Relaxed point defects in Ga7AlO12 (P-1)

Each is one defect in a periodic cell, named by the atoms that it adds and removes. Nearby atoms may have rearranged, and its site needn't be the most stable one. Unless it was free, the lattice is the bulk crystal's, which may come from another functional.

One interstitial Ne atom (Al6Ga42NeO72), loosely relaxed in r2SCAN:
121
Lattice="-5.3663 1.8145 7.8772 -6.663 5.2165 -7.8956 -10.4101 -6.9908 -0.017" pbc="T T T"
O -16.212 -2.439 -6.867
Al -12.503 0.049 -6.258
Ga -10.644 2.638 -6.288
O -13.673 1.68 -6.189
Ne -7.975 3.354 -6.206
O -14.118 -0.827 -5.738
Ga -17.344 -1.768 -5.567
Ga -15.388 0.827 -5.648
O -9.276 2.057 -5.192
O -11.705 3.37 -4.996
O -16.811 -0.188 -4.861
O -12.095 0.595 -4.504
Ga -13.996 -2.059 -4.341
Ga -13.074 2.257 -4.256
Ga -5.6 2.253 -4.281
O -6.875 3.913 -4.168
O -14.76 1.362 -3.758
Ga -10.475 0.349 -3.662
O -7.283 1.326 -3.735
Ga -18.032 0.349 -3.594
Ga -8.591 2.931 -3.57
O -12.4 -2.315 -3.48
O -9.476 4.655 -3.475
O -15.188 -1.491 -3.059
O -7.666 -1.508 -2.959
O -9.965 1.865 -2.757
Ga -14.621 0.114 -2.371
O -12.769 2.78 -2.413
O -5.274 2.759 -2.428
Ga -16.629 -2.539 -2.32
Ga -9.16 -2.52 -2.292
Ga -7.106 0.114 -2.313
O -17.915 -0.898 -2.214
O -10.427 -0.892 -2.204
O -10.881 -3.41 -1.76
Ga -14.045 -4.463 -1.65
Al -12.049 -1.807 -1.703
O -7.933 3.576 -1.739
Al -9.116 5.173 -1.695
O -20.478 -0.199 -1.589
O -12.997 -0.184 -1.577
Ga -11.168 2.517 -1.576
O -5.474 -0.201 -1.534
O -15.791 0.707 -1.084
O -13.471 -2.828 -1.025
O -5.981 -2.825 -0.958
O -8.263 0.686 -1.008
O -10.504 4.147 -1.015
O -13.239 5.069 -0.577
O -16.275 -2.016 -0.485
Ga -10.724 -4.641 -0.37
O -8.822 -2.026 -0.437
Ga -15.275 2.331 -0.404
Ga -17.233 -0.335 -0.336
Ga -9.762 -0.321 -0.325
Ga -2.243 -0.309 -0.322
Ga -7.796 2.331 -0.35
O -18.478 1.343 -0.216
O -3.491 1.341 -0.194
O -11.009 1.337 -0.148
O -18.937 -1.29 0.121
O -11.468 -1.279 0.139
O -3.917 -1.328 0.202
Ga -20.164 0.409 0.236
Ga -14.639 -2.306 0.296
Ga -7.18 -2.276 0.331
Ga -12.704 0.364 0.273
Ga -5.185 0.382 0.289
Ga -11.624 4.741 0.281
O -9.101 -4.943 0.429
O -13.664 2.057 0.43
O -6.15 2.068 0.422
O -11.891 -4.068 0.934
O -16.501 2.846 0.866
O -14.15 -0.683 0.993
O -6.642 -0.661 1.017
O -8.977 2.883 0.951
O -16.95 0.224 1.504
O -9.454 0.238 1.524
O -1.891 0.348 1.505
Al -13.29 -5.089 1.621
Ga -11.312 -2.452 1.582
Al -10.395 1.868 1.643
Ga -8.382 4.513 1.576
O -14.483 -3.528 1.696
O -11.594 3.467 1.691
O -4.498 0.955 2.138
O -12.013 0.943 2.166
Ga -15.342 -0.153 2.292
Ga -7.823 -0.076 2.301
Ga -13.326 2.48 2.294
Ga -5.801 2.579 2.258
O -17.154 -2.709 2.356
O -9.677 -2.699 2.383
O -19.927 -1.863 2.867
O -12.443 -1.868 2.907
O -7.258 1.537 2.978
O -14.675 1.35 3.053
O -12.953 -4.624 3.417
O -10.042 2.367 3.412
Ga -13.883 -2.937 3.625
Ga -11.895 -0.253 3.592
Ga -4.396 -0.254 3.551
O -15.146 -1.333 3.718
O -7.677 -1.29 3.719
O -15.584 -3.862 4.111
Ga -16.849 -2.212 4.223
Ga -9.368 -2.193 4.234
Ga -8.443 2.099 4.268
O -10.29 -0.5 4.443
O -5.587 0.325 4.811
O -7.886 3.724 4.928
O -10.804 -3.251 4.966
O -13.571 -2.415 5.48
Ga -5.027 1.911 5.536
Ga -7.022 -0.719 5.561
O -8.316 0.904 5.697
O -8.748 -1.606 6.144
Al -9.924 -0.019 6.221
Ga -11.932 -2.635 6.278
O -16.593 -4.436 6.789

One interstitial Ne atom (Al6Ga42NeO72, charge +2), loosely relaxed in r2SCAN:
121
Lattice="-5.3663 1.8145 7.8772 -6.663 5.2165 -7.8956 -10.4101 -6.9908 -0.017" pbc="T T T"
O -5.835 4.515 -6.856
Ga -10.516 2.794 -6.368
Al -12.566 0.083 -6.29
O -13.69 1.666 -6.179
O -14.113 -0.851 -5.729
Ga -17.414 -1.876 -5.587
Ga -15.411 0.778 -5.631
O -8.914 2.398 -5.503
O -11.616 3.338 -5.011
O -16.838 -0.276 -4.895
O -9.08 -0.555 -4.484
O -12.048 0.585 -4.53
Ga -13.991 -2.056 -4.307
Ga -13.041 2.262 -4.271
Ga -5.568 2.265 -4.247
O -6.861 3.885 -4.171
O -14.739 1.342 -3.767
O -7.272 1.34 -3.735
Ga -8.561 2.98 -3.659
Ga -18.008 0.306 -3.606
Ga -10.536 0.242 -3.501
O -9.48 4.676 -3.452
O -12.39 -2.309 -3.443
O -15.187 -1.482 -3.033
O -9.985 1.897 -2.923
O -2.521 1.914 -2.917
Ga -14.615 0.123 -2.354
O -12.741 2.777 -2.418
O -5.271 2.778 -2.4
Ga -16.632 -2.525 -2.295
Ga -7.131 0.136 -2.322
Ga -9.179 -2.608 -2.218
O -17.898 -0.9 -2.191
O -10.436 -0.956 -2.11
O -10.899 -3.449 -1.708
O -7.945 3.579 -1.745
Al -9.108 5.175 -1.669
Ga -14.047 -4.457 -1.617
Al -12.068 -1.841 -1.641
O -20.462 -0.199 -1.573
O -12.987 -0.193 -1.563
O -5.486 -0.171 -1.588
Ga -11.105 2.534 -1.612
O -15.78 0.738 -1.071
O -13.477 -2.831 -0.969
O -8.315 0.696 -1.042
O -10.522 4.165 -0.974
O -16.265 -1.998 -0.455
Ga -15.271 2.392 -0.472
O -13.356 4.983 -0.467
O -8.808 -2.047 -0.409
Ga -7.798 2.332 -0.369
Ga -10.726 -4.696 -0.337
Ga -9.759 -0.354 -0.271
Ga -17.209 -0.321 -0.306
Ga -2.257 -0.335 -0.317
O -18.471 1.34 -0.202
O -10.993 1.341 -0.172
O -3.486 1.343 -0.174
O -3.971 -1.259 0.102
O -18.914 -1.273 0.15
O -11.479 -1.293 0.189
Ga -14.641 -2.287 0.347
Ga -20.171 0.374 0.262
Ga -12.702 0.383 0.271
Ga -5.192 0.399 0.259
Ga -11.719 4.714 0.322
O -9.088 -4.97 0.435
Ga -7.165 -2.293 0.352
O -6.157 2.071 0.413
O -13.694 2.06 0.46
O -16.704 3.138 0.576
O -8.963 2.891 0.946
O -11.899 -4.14 0.97
O -14.136 -0.662 1.047
O -6.627 -0.666 0.995
O -9.428 0.247 1.535
O -1.975 0.204 1.543
O -16.855 0.331 1.518
Al -13.313 -5.142 1.639
Ga -11.342 -2.503 1.603
Al -10.359 1.873 1.639
Ga -8.377 4.517 1.593
O -14.483 -3.536 1.723
O -11.542 3.475 1.71
Ne -15.512 2.232 1.953
O -4.524 0.948 2.149
O -11.99 0.959 2.162
Ga -7.787 -0.072 2.298
Ga -13.188 2.574 2.293
Ga -5.798 2.584 2.259
O -17.146 -2.696 2.374
O -9.695 -2.745 2.381
Ga -15.283 -0.158 2.385
O -19.915 -1.855 2.887
O -12.461 -1.888 2.929
O -7.238 1.54 2.977
O -12.951 -4.663 3.43
O -10.017 2.378 3.412
Ga -13.889 -2.977 3.643
Ga -11.877 -0.268 3.555
Ga -4.403 -0.256 3.563
O -7.639 -1.308 3.688
O -15.147 -1.352 3.78
O -15.591 -3.876 4.132
Ga -9.346 -2.206 4.199
Ga -16.858 -2.226 4.251
Ga -8.417 2.114 4.265
O -10.272 -0.495 4.396
O -10.785 -3.276 4.946
O -5.578 0.306 4.856
O -12.998 0.24 4.973
O -13.576 -2.47 5.503
Ga -7.014 -0.726 5.567
Ga -5.014 1.906 5.554
O -8.286 0.908 5.673
O -8.749 -1.584 6.07
Al -9.904 0.03 6.153
Ga -11.923 -2.695 6.256
O -16.587 -4.494 6.829
O -11.411 -0.968 6.799

One interstitial Ne atom (Al6Ga42NeO72, charge +1, atomic moments summing to 0.9 μB), loosely relaxed in r2SCAN:
121
Lattice="-5.3663 1.8145 7.8772 -6.663 5.2165 -7.8956 -10.4101 -6.9908 -0.017" pbc="T T T"
O -5.838 4.519 -6.856
Ga -10.52 2.783 -6.373
Al -12.556 0.089 -6.293
O -13.691 1.667 -6.178
O -14.107 -0.85 -5.73
Ga -17.416 -1.873 -5.586
Ga -15.412 0.776 -5.629
O -8.915 2.399 -5.502
O -11.614 3.338 -5.012
O -16.84 -0.273 -4.894
O -9.071 -0.56 -4.477
O -12.048 0.582 -4.524
Ga -13.988 -2.056 -4.308
Ga -13.038 2.26 -4.272
Ga -5.564 2.266 -4.25
O -6.859 3.884 -4.173
O -14.738 1.342 -3.765
O -7.272 1.341 -3.739
Ga -8.564 2.986 -3.66
Ga -18.014 0.306 -3.604
Ga -10.535 0.239 -3.5
O -9.477 4.675 -3.453
O -12.387 -2.311 -3.442
O -15.182 -1.484 -3.032
O -9.985 1.895 -2.922
O -2.524 1.913 -2.916
Ga -14.614 0.121 -2.351
O -12.74 2.776 -2.419
O -5.272 2.778 -2.403
Ga -16.63 -2.523 -2.294
Ga -7.124 0.142 -2.323
Ga -9.177 -2.612 -2.216
O -17.899 -0.9 -2.189
O -10.435 -0.96 -2.109
O -10.9 -3.452 -1.708
O -7.944 3.578 -1.747
Al -9.117 5.175 -1.672
Ga -14.052 -4.456 -1.616
Al -12.071 -1.843 -1.641
O -20.46 -0.194 -1.572
O -12.985 -0.192 -1.56
O -5.481 -0.162 -1.591
Ga -11.102 2.541 -1.612
O -15.777 0.738 -1.069
O -13.481 -2.83 -0.971
O -8.312 0.696 -1.044
O -10.532 4.17 -0.979
O -16.267 -1.998 -0.454
Ga -15.283 2.395 -0.462
O -13.357 4.984 -0.467
O -8.81 -2.046 -0.409
Ga -7.795 2.333 -0.367
Ga -10.726 -4.701 -0.335
Ga -9.758 -0.354 -0.271
Ga -17.208 -0.321 -0.304
Ga -2.258 -0.336 -0.314
O -18.471 1.34 -0.202
O -10.992 1.342 -0.175
O -3.485 1.344 -0.174
O -3.973 -1.259 0.103
O -18.914 -1.273 0.153
O -11.478 -1.295 0.19
Ga -14.644 -2.289 0.346
Ga -7.162 -2.296 0.349
Ga -20.172 0.373 0.26
Ga -12.701 0.385 0.272
Ga -5.193 0.398 0.258
Ga -11.717 4.719 0.319
O -9.087 -4.97 0.435
O -6.154 2.069 0.413
O -13.699 2.057 0.463
O -16.705 3.138 0.577
O -8.953 2.885 0.949
O -11.895 -4.142 0.97
O -14.135 -0.664 1.047
O -6.632 -0.667 0.994
O -9.43 0.245 1.533
O -1.975 0.202 1.541
O -16.852 0.329 1.52
Al -13.307 -5.143 1.643
Ga -11.341 -2.509 1.604
Al -10.352 1.877 1.638
Ga -8.377 4.511 1.591
O -14.485 -3.535 1.723
O -11.544 3.477 1.707
Ne -15.51 2.23 1.967
O -4.524 0.947 2.149
O -11.986 0.96 2.158
Ga -7.79 -0.071 2.298
Ga -13.19 2.576 2.292
Ga -5.801 2.581 2.258
O -17.146 -2.698 2.377
O -9.693 -2.745 2.384
Ga -15.281 -0.156 2.387
O -19.908 -1.856 2.888
O -12.459 -1.886 2.928
O -7.241 1.539 2.981
O -12.953 -4.661 3.43
O -10.021 2.379 3.411
Ga -11.865 -0.267 3.548
Ga -13.886 -2.981 3.644
Ga -4.396 -0.257 3.564
O -7.638 -1.309 3.687
O -15.146 -1.354 3.781
O -15.594 -3.877 4.133
Ga -9.348 -2.205 4.202
Ga -16.86 -2.228 4.251
Ga -8.424 2.113 4.265
O -10.265 -0.492 4.39
O -10.79 -3.275 4.948
O -5.576 0.304 4.855
O -12.995 0.244 4.966
O -13.578 -2.471 5.502
Ga -7.012 -0.727 5.569
Ga -5.009 1.902 5.554
O -8.289 0.907 5.674
O -8.749 -1.585 6.071
Al -9.915 0.027 6.154
Ga -11.923 -2.687 6.26
O -16.587 -4.497 6.825
O -11.446 -0.948 6.771
